Relaxed structures: P-3m1 La2O2S(0001) on P6322 BaAl2O4(0001)

7 cells of La2O2S(0001) on 4 of BaAl2O4(0001), with [1-540] along [11-20]; the film is strained by −3.1% and −3.1% in the plane and +2.8% along its normal. The learned potential PET-MAD placed the film on the substrate, for up to three pairs of terminations. DFT then relaxed up to 6 Å on each side of the interface, with the rest of the substrate held and the rest of the film rigid, and the same atoms of each slab alone.

The interface (40 Al, 20 Ba, 42 La, 122 O and 21 S atoms), relaxed in r2SCAN+rVV10:
245
Lattice="10.3668 0 0 -5.1834 8.9779 0 0 0 56" pbc="T T F"
O 2.599 1.495 7.126
O 7.783 1.495 7.126
O 0.008 5.984 7.126
O 5.191 5.984 7.126
Ba 5.179 -0.001 7.385
Ba 10.362 -0.001 7.385
Ba 2.587 4.488 7.385
Ba 7.77 4.488 7.385
Al 2.592 1.497 8.855
Al 7.775 1.497 8.855
Al 0 5.986 8.855
Al 5.183 5.986 8.855
O 3.359 0.008 9.441
O 8.542 0.008 9.441
O 0.914 1.577 9.431
O 6.098 1.577 9.431
O 3.496 2.909 9.437
O 8.68 2.909 9.437
O 0.767 4.497 9.441
O 5.95 4.497 9.441
O -1.678 6.066 9.431
O 3.506 6.066 9.431
O 0.904 7.398 9.437
O 6.088 7.398 9.437
Al -0.001 2.993 9.915
Al 5.182 2.993 9.915
Al -2.593 7.482 9.915
Al 2.591 7.482 9.915
Ba -0.001 0.001 11.655
Ba 5.183 0.001 11.655
O 0 2.989 11.656
O 5.184 2.989 11.656
Ba -2.593 4.49 11.655
Ba 2.591 4.49 11.655
O -2.591 7.478 11.656
O 2.592 7.478 11.656
Al 0 2.993 13.396
Al 5.183 2.993 13.396
Al -2.592 7.482 13.396
Al 2.592 7.482 13.396
O 1.823 0 13.874
O 7.006 0 13.874
O -0.911 1.579 13.874
O 4.272 1.579 13.874
O 1.68 2.91 13.874
O 6.864 2.91 13.874
O -0.769 4.489 13.874
O 4.415 4.489 13.874
O -3.503 6.068 13.874
O 1.68 6.068 13.874
O -0.911 7.399 13.874
O 4.272 7.399 13.874
Al 2.592 1.496 14.351
Al 7.775 1.496 14.351
Al 0 5.985 14.351
Al 5.183 5.985 14.351
Ba 0 0 16.09
Ba 5.183 0 16.09
O 2.592 1.496 16.09
O 7.775 1.496 16.09
Ba -2.592 4.489 16.09
Ba 2.592 4.489 16.09
O 0 5.985 16.09
O 5.183 5.985 16.09
Al 2.592 1.496 17.829
Al 7.775 1.496 17.829
Al 0 5.985 17.829
Al 5.183 5.985 17.829
O 3.361 0 18.307
O 8.544 0 18.307
O 0.911 1.579 18.307
O 6.095 1.579 18.307
O -1.68 2.91 18.307
O 3.503 2.91 18.307
O 0.769 4.489 18.307
O 5.952 4.489 18.307
O -1.68 6.068 18.307
O 3.503 6.068 18.307
O -4.272 7.399 18.307
O 0.911 7.399 18.307
Al 0 2.993 18.784
Al 5.183 2.993 18.784
Al -2.592 7.482 18.784
Al 2.592 7.482 18.784
Ba 0 0 20.524
Ba 5.183 0 20.524
O 0 2.993 20.524
O 5.183 2.993 20.524
Ba -2.592 4.489 20.524
Ba 2.592 4.489 20.524
O -2.592 7.482 20.524
O 2.592 7.482 20.524
Al 0 2.993 22.263
Al 5.183 2.993 22.263
Al -2.592 7.482 22.263
Al 2.592 7.482 22.263
O 1.823 0 22.74
O 7.006 0 22.74
O -0.911 1.579 22.74
O 4.272 1.579 22.74
O 1.68 2.91 22.74
O 6.864 2.91 22.74
O -0.769 4.489 22.74
O 4.415 4.489 22.74
O -3.503 6.068 22.74
O 1.68 6.068 22.74
O -0.911 7.399 22.74
O 4.272 7.399 22.74
Al 7.793 1.474 23.233
Al 0.001 6.018 23.222
Al 5.19 5.969 23.232
Al 2.58 1.503 23.29
Ba 7.681 4.367 24.809
Ba 5.052 0.043 24.895
Ba -0.009 0.06 24.894
Ba 2.449 4.478 24.9
O 5.419 5.723 24.946
O 0.069 6.425 24.922
O 8.08 1.371 24.974
O 2.515 1.496 25.093
O 5.939 2.322 26.145
O -0.125 4.099 26.053
O 3.3 6.601 26.243
Al -0.332 5.79 26.471
Al 7.447 1.523 26.585
Al 4.959 6.158 26.551
Al 2.463 1.57 26.938
O -2.02 6.019 26.929
O 5.8 7.595 27.053
O 7.253 0.001 27.396
O 0.79 1.827 27.445
O 3.451 2.988 27.359
Al -0.361 3.115 27.435
Al 5.177 3.175 27.418
O -2.085 8.955 27.423
Al 2.303 7.238 27.498
Al -2.906 7.413 27.528
O 8.301 2.684 27.585
O 0.78 6.404 27.61
O 5.487 4.901 27.687
O 5.854 2.714 29.032
O -0.35 4.083 28.983
O 2.996 6.562 29.016
O -3.088 6.918 29.242
La 7.627 4.554 29.281
O 9.366 0.409 29.597
O 2.581 1.793 29.743
O 0.341 8.184 29.699
La 7.105 0.783 29.922
La 0.907 6.043 30.027
La 4.915 7.343 29.961
La 3.895 3.491 30.094
La 0.365 2.075 30.2
La -1.764 8.692 30.191
S 5.563 5.152 31.837
S 8.417 2.706 31.875
S 4.84 1.442 32.034
S 1.792 3.968 32.026
S -1.193 6.407 32.002
S 2.602 7.713 32.033
S 1.111 0.001 32.085
La 9.219 0.486 33.977
La 2.576 1.773 34.013
La 6.277 3.063 33.97
La -0.411 4.341 33.982
La 3.314 5.633 33.983
La -3.35 6.889 33.986
La 0.354 8.177 33.967
O 7.011 0.918 34.653
O 0.347 2.2 34.653
O 4.049 3.483 34.653
O -2.615 4.766 34.653
O 1.087 6.048 34.653
O 4.79 7.331 34.653
O -1.875 8.613 34.653
O 9.231 0.492 36.464
O 2.567 1.774 36.464
O 6.27 3.057 36.464
O -0.395 4.34 36.464
O 3.308 5.622 36.464
O -3.357 6.905 36.464
O 0.346 8.187 36.464
La 7.01 0.919 37.133
La 0.346 2.202 37.133
La 4.049 3.484 37.133
La -2.616 4.767 37.133
La 1.087 6.05 37.133
La 4.789 7.332 37.133
La -1.875 8.615 37.133
S 1.087 0.064 39.121
S 4.79 1.346 39.121
S 8.492 2.629 39.121
S 1.828 3.912 39.121
S 5.53 5.194 39.121
S -1.134 6.477 39.121
S 2.568 7.759 39.121
La 9.232 0.49 41.111
La 2.568 1.773 41.111
La 6.27 3.056 41.111
La -0.394 4.338 41.111
La 3.308 5.621 41.111
La -3.356 6.903 41.111
La 0.346 8.186 41.111
O 7.011 0.918 41.779
O 0.347 2.2 41.779
O 4.049 3.483 41.779
O -2.615 4.766 41.779
O 1.087 6.048 41.779
O 4.79 7.331 41.779
O -1.875 8.613 41.779
O 9.231 0.492 43.59
O 2.567 1.774 43.59
O 6.27 3.057 43.59
O -0.395 4.34 43.59
O 3.308 5.622 43.59
O -3.357 6.905 43.59
O 0.346 8.187 43.59
La 7.005 0.917 44.254
La 0.341 2.2 44.254
La 4.043 3.482 44.254
La -2.621 4.765 44.254
La 1.082 6.047 44.254
La 4.784 7.33 44.254
La -1.88 8.612 44.254
S 1.083 0.064 46.249
S 4.786 1.347 46.249
S 8.488 2.629 46.249
S 1.824 3.912 46.249
S 5.526 5.194 46.249
S -1.138 6.477 46.249
S 2.564 7.759 46.249
La 9.227 0.488 48.253
La 2.563 1.771 48.253
La 6.265 3.054 48.253
La -0.399 4.336 48.253
La 3.303 5.619 48.253
La -3.361 6.901 48.253
La 0.341 8.184 48.253
O 7.007 0.915 48.877
O 0.342 2.197 48.877
O 4.045 3.48 48.877
O -2.62 4.763 48.877
O 1.083 6.045 48.877
O 4.785 7.328 48.877
O -1.879 8.61 48.877

The strained slab of P-3m1 La2O2S(0001) alone (42 La, 42 O and 21 S atoms), relaxed in r2SCAN+rVV10:
105
Lattice="10.3668 0 0 -5.1834 8.9779 0 0 0 33.6" pbc="T T F"
O 9.23 0.498 7.057
O 2.565 1.781 7.057
O 6.268 3.063 7.057
O -0.397 4.346 7.056
O 3.306 5.628 7.057
O -3.358 6.911 7.057
O 0.344 8.193 7.057
La 7.008 0.927 7.684
La 0.344 2.209 7.684
La 4.046 3.492 7.684
La -2.618 4.774 7.684
La 1.084 6.057 7.684
La 4.787 7.339 7.684
La -1.878 8.622 7.684
S 1.084 0.07 9.671
S 4.787 1.353 9.671
S 8.489 2.635 9.671
S 1.825 3.918 9.671
S 5.527 5.2 9.671
S -1.137 6.483 9.671
S 2.565 7.766 9.671
La 9.229 0.497 11.659
La 2.565 1.78 11.659
La 6.267 3.062 11.659
La -0.397 4.345 11.659
La 3.305 5.628 11.659
La -3.359 6.91 11.659
La 0.344 8.193 11.659
O 7.009 0.924 12.331
O 0.344 2.207 12.331
O 4.047 3.49 12.331
O -2.618 4.772 12.331
O 1.085 6.055 12.331
O 4.787 7.337 12.331
O -1.877 8.62 12.331
O 9.229 0.498 14.142
O 2.565 1.781 14.142
O 6.267 3.063 14.142
O -0.397 4.346 14.142
O 3.305 5.629 14.142
O -3.359 6.911 14.142
O 0.343 8.194 14.142
La 7.008 0.926 14.81
La 0.344 2.208 14.81
La 4.046 3.491 14.81
La -2.618 4.774 14.81
La 1.084 6.056 14.81
La 4.787 7.339 14.81
La -1.878 8.621 14.81
S 1.085 0.07 16.799
S 4.787 1.353 16.799
S 8.49 2.635 16.799
S 1.825 3.918 16.799
S 5.528 5.201 16.799
S -1.137 6.483 16.799
S 2.566 7.766 16.799
La 9.23 0.497 18.788
La 2.565 1.78 18.788
La 6.268 3.062 18.788
La -0.396 4.345 18.788
La 3.306 5.627 18.788
La -3.358 6.91 18.788
La 0.344 8.193 18.788
O 7.009 0.924 19.456
O 0.344 2.207 19.456
O 4.047 3.49 19.456
O -2.618 4.772 19.456
O 1.085 6.055 19.456
O 4.787 7.337 19.456
O -1.877 8.62 19.456
O 9.229 0.498 21.267
O 2.565 1.781 21.267
O 6.267 3.063 21.267
O -0.397 4.346 21.267
O 3.305 5.629 21.267
O -3.359 6.911 21.267
O 0.343 8.194 21.267
La 7.003 0.924 21.932
La 0.339 2.206 21.932
La 4.041 3.489 21.932
La -2.623 4.771 21.932
La 1.079 6.054 21.932
La 4.782 7.336 21.932
La -1.883 8.619 21.932
S 1.081 0.071 23.927
S 4.783 1.353 23.927
S 8.486 2.636 23.927
S 1.821 3.918 23.927
S 5.524 5.201 23.927
S -1.14 6.484 23.927
S 2.562 7.766 23.927
La 9.225 0.495 25.93
La 2.56 1.778 25.93
La 6.263 3.06 25.93
La -0.402 4.343 25.93
La 3.301 5.625 25.93
La -3.364 6.908 25.93
La 0.339 8.191 25.93
O 7.004 0.921 26.555
O 0.34 2.204 26.555
O 4.042 3.487 26.555
O -2.622 4.769 26.555
O 1.08 6.052 26.555
O 4.783 7.334 26.555
O -1.882 8.617 26.555

The interface (40 Al, 20 Ba, 42 La, 122 O and 21 S atoms), relaxed in r2SCAN+rVV10:
245
Lattice="10.3668 0 0 -5.1834 8.9779 0 0 0 56" pbc="T T F"
Al 2.585 1.495 7.045
Al 7.768 1.495 7.045
Al -0.007 5.984 7.045
Al 5.177 5.984 7.045
O 3.333 0.004 7.263
O 8.517 0.004 7.263
O 0.919 1.592 7.256
O 6.102 1.592 7.256
O 3.5 2.888 7.276
O 8.683 2.888 7.276
O 0.742 4.493 7.263
O 5.925 4.493 7.263
O -1.673 6.081 7.256
O 3.511 6.081 7.256
O 0.908 7.376 7.276
O 6.091 7.376 7.276
Al -0.005 2.991 7.696
Al 5.178 2.991 7.696
Al -2.597 7.48 7.696
Al 2.587 7.48 7.696
Ba 5.179 -0.001 9.43
Ba 10.362 -0.001 9.43
O 0.004 2.99 9.446
O 5.188 2.99 9.446
Ba 2.587 4.488 9.43
Ba 7.771 4.488 9.43
O -2.587 7.479 9.446
O 2.596 7.479 9.446
Al 0 2.993 11.184
Al 5.183 2.993 11.184
Al -2.592 7.482 11.184
Al 2.592 7.482 11.184
O 1.823 0 11.662
O 7.006 0 11.662
O -0.911 1.579 11.662
O 4.272 1.579 11.662
O 1.68 2.91 11.662
O 6.864 2.91 11.662
O -0.769 4.489 11.662
O 4.415 4.489 11.662
O -3.503 6.068 11.662
O 1.68 6.068 11.662
O -0.911 7.399 11.662
O 4.272 7.399 11.662
Al 2.592 1.496 12.139
Al 7.775 1.496 12.139
Al 0 5.985 12.139
Al 5.183 5.985 12.139
Ba 0 0 13.878
Ba 5.183 0 13.878
O 2.592 1.496 13.878
O 7.775 1.496 13.878
Ba -2.592 4.489 13.878
Ba 2.592 4.489 13.878
O 0 5.985 13.878
O 5.183 5.985 13.878
Al 2.592 1.496 15.618
Al 7.775 1.496 15.618
Al 0 5.985 15.618
Al 5.183 5.985 15.618
O 3.361 0 16.095
O 8.544 0 16.095
O 0.911 1.579 16.095
O 6.095 1.579 16.095
O -1.68 2.91 16.095
O 3.503 2.91 16.095
O 0.769 4.489 16.095
O 5.952 4.489 16.095
O -1.68 6.068 16.095
O 3.503 6.068 16.095
O -4.272 7.399 16.095
O 0.911 7.399 16.095
Al 0 2.993 16.573
Al 5.183 2.993 16.573
Al -2.592 7.482 16.573
Al 2.592 7.482 16.573
Ba 0 0 18.312
Ba 5.183 0 18.312
O 0 2.993 18.312
O 5.183 2.993 18.312
Ba -2.592 4.489 18.312
Ba 2.592 4.489 18.312
O -2.592 7.482 18.312
O 2.592 7.482 18.312
Al 0 2.993 20.051
Al 5.183 2.993 20.051
Al -2.592 7.482 20.051
Al 2.592 7.482 20.051
O 1.823 0 20.528
O 7.006 0 20.528
O -0.911 1.579 20.528
O 4.272 1.579 20.528
O 1.68 2.91 20.528
O 6.864 2.91 20.528
O -0.769 4.489 20.528
O 4.415 4.489 20.528
O -3.503 6.068 20.528
O 1.68 6.068 20.528
O -0.911 7.399 20.528
O 4.272 7.399 20.528
Al 2.592 1.496 21.006
Al 7.775 1.496 21.006
Al 0 5.985 21.006
Al 5.183 5.985 21.006
Ba 7.774 4.489 22.648
Ba 0.025 0.015 22.73
Ba 5.157 0.017 22.731
O 7.51 1.502 22.727
Ba 2.589 4.457 22.731
O 0.127 5.75 22.728
O 5.322 6.212 22.728
O 2.591 1.495 22.792
Al 7.746 1.535 24.448
Al -0.022 5.941 24.448
Al 5.23 5.989 24.448
Al 2.589 1.496 24.578
O -1.573 2.912 24.672
O 5.896 4.391 24.672
O -1.74 6.163 24.669
O 3.498 6.063 24.759
O 0.908 7.403 24.761
O 3.364 8.976 24.76
O 3.325 0.002 25.104
O 0.927 1.605 25.1
O 3.514 2.881 25.1
O 6.209 1.669 25.299
O 0.625 4.545 25.306
O 6.114 7.248 25.305
Al 2.59 7.481 25.276
Al -0.081 2.948 25.607
Al 5.182 3.079 25.605
Al -2.517 7.435 25.606
Ba 7.772 4.488 26.658
Ba 2.746 4.768 27.025
O 2.591 7.48 27.008
Ba 0.161 8.704 27.026
Ba 4.864 8.972 27.025
O -0.636 2.686 27.276
O 5.234 3.685 27.276
O -2.014 7.083 27.276
O 7.769 4.481 29.248
O 8.595 0.59 29.442
O 4.793 1.576 29.368
O 1.401 3.348 29.373
O 3.987 5.707 29.441
O 0.361 7.136 29.442
O -3.622 8.506 29.369
La -0.977 2.784 29.708
La 5.49 3.923 29.707
La -1.938 6.734 29.707
La 2.586 1.485 30.176
La 6.377 0.21 30.318
La 1.794 5.404 30.32
La 4.768 7.818 30.316
S 7.051 2.394 32.014
S -0.435 4.898 32.015
S 6.322 6.141 32.014
S 0.347 1.096 32.075
S 3.369 3.618 32.075
S -1.141 8.718 32.075
S 2.586 7.47 32.212
La 7.768 4.477 34.027
La 8.513 0.654 34.086
La 4.811 1.91 34.053
La 1.103 3.198 34.053
La 4.086 5.743 34.086
La 0.34 7.032 34.086
La -3.342 8.321 34.053
O 6.288 0.202 34.733
O 2.586 1.484 34.733
O -1.117 2.767 34.733
O 5.548 4.049 34.733
O 1.845 5.332 34.733
O -1.857 6.614 34.733
O 4.807 7.897 34.733
O 8.509 0.627 36.544
O 4.806 1.91 36.544
O 1.104 3.193 36.544
O 7.768 4.475 36.544
O 4.066 5.758 36.544
O 0.363 7.04 36.544
O -3.339 8.323 36.544
La 6.288 0.2 37.213
La 2.585 1.483 37.213
La -1.117 2.765 37.213
La 5.547 4.048 37.213
La 1.845 5.33 37.213
La -1.858 6.613 37.213
La 4.807 7.895 37.213
S 0.364 1.056 39.201
S 7.029 2.338 39.201
S 3.326 3.621 39.201
S -0.376 4.903 39.201
S 6.288 6.186 39.201
S 2.586 7.468 39.201
S -1.117 8.751 39.201
La 8.509 0.629 41.191
La 4.807 1.911 41.191
La 1.105 3.194 41.191
La 7.769 4.476 41.191
La 4.066 5.759 41.191
La 0.364 7.042 41.191
La -3.338 8.324 41.191
O 6.288 0.202 41.859
O 2.586 1.484 41.859
O -1.117 2.767 41.859
O 5.548 4.049 41.859
O 1.845 5.332 41.859
O -1.857 6.614 41.859
O 4.807 7.897 41.859
O 8.509 0.627 43.67
O 4.806 1.91 43.67
O 1.104 3.193 43.67
O 7.768 4.475 43.67
O 4.066 5.758 43.67
O 0.363 7.04 43.67
O -3.339 8.323 43.67
La 6.283 0.202 44.334
La 2.58 1.485 44.334
La -1.122 2.768 44.334
La 5.542 4.05 44.334
La 1.84 5.333 44.334
La -1.863 6.615 44.334
La 4.802 7.898 44.334
S 0.361 1.055 46.33
S 7.025 2.338 46.33
S 3.322 3.62 46.33
S -0.38 4.903 46.33
S 6.284 6.185 46.33
S 2.582 7.468 46.33
S -1.121 8.751 46.33
La 8.504 0.631 48.333
La 4.802 1.913 48.333
La 1.099 3.196 48.333
La 7.764 4.479 48.333
La 4.061 5.761 48.333
La 0.359 7.044 48.333
La -3.344 8.326 48.333
O 6.284 0.204 48.957
O 2.581 1.487 48.957
O -1.121 2.77 48.957
O 5.543 4.052 48.957
O 1.841 5.335 48.957
O -1.862 6.617 48.957
O 4.803 7.9 48.957
